Relaxed structures from a DFT study of the gas-phase protolysis Ni(acac)2 + HCl → Ni(acac)Cl + Hacac; Hacac: acetylacetone (enol), acac: acetylacetonate

They can include metastable forms and fragments. Learned potentials proposed many of the starting structures.

The products' complex (10 C, 1 Cl, 15 H, 1 Ni and 4 O atoms, triplet), relaxed in ωB97X-D3(BJ):
31
pbc="F F F"
Ni -1.05 1.476 1.217
C -2.311 0.65 -1.632
H -2.739 1.622 -1.337
H -2.714 0.333 -2.602
H -2.595 -0.066 -0.844
C -0.821 0.78 -1.654
O -0.206 1.075 -0.588
C -0.082 0.579 -2.863
H -0.614 0.327 -3.779
C 1.29 0.705 -2.896
C 2.107 0.514 -4.134
H 2.848 -0.281 -3.962
H 1.48 0.253 -4.996
H 2.662 1.44 -4.349
O 2.006 1.009 -1.83
C -1.854 -2.565 2.163
H -1.255 -3.358 2.629
H -2.149 -2.876 1.149
H -2.779 -2.417 2.741
C -1.116 -1.249 2.081
O -1.763 -0.304 1.526
C 0.183 -1.153 2.611
H 0.612 -2.049 3.06
C 0.954 0.025 2.644
C 2.316 0.001 3.296
H 2.584 -0.992 3.681
H 2.327 0.729 4.121
H 3.07 0.329 2.563
O 0.603 1.149 2.167
Cl -2.361 3.196 0.889
H 1.368 1.121 -1.072

The reactants' complex (10 C, 1 Cl, 15 H, 1 Ni and 4 O atoms, triplet), relaxed in ωB97X-D3(BJ):
31
pbc="F F F"
Ni 0.647 0.158 0.827
C -1.815 3.422 1.735
H -2.852 3.507 2.083
H -1.137 3.929 2.438
H -1.719 3.922 0.758
C -1.378 1.99 1.562
O -0.132 1.825 1.346
C -2.33 0.958 1.63
H -3.364 1.24 1.825
C -2.047 -0.412 1.48
C -3.163 -1.419 1.628
H -2.89 -2.142 2.413
H -3.26 -1.981 0.687
H -4.124 -0.952 1.876
O -0.903 -0.912 1.226
C 1.2 -0.054 -3.371
H 1.4 1.009 -3.576
H 1.838 -0.678 -4.009
H 0.142 -0.235 -3.617
C 1.416 -0.324 -1.903
O 0.71 0.391 -1.107
C 2.345 -1.29 -1.498
H 2.887 -1.822 -2.28
C 2.663 -1.604 -0.158
C 3.735 -2.627 0.126
H 3.292 -3.449 0.709
H 4.191 -3.029 -0.788
H 4.512 -2.165 0.754
O 2.119 -1.088 0.867
Cl -1.468 2.321 -2.03
H -0.515 1.512 -1.631
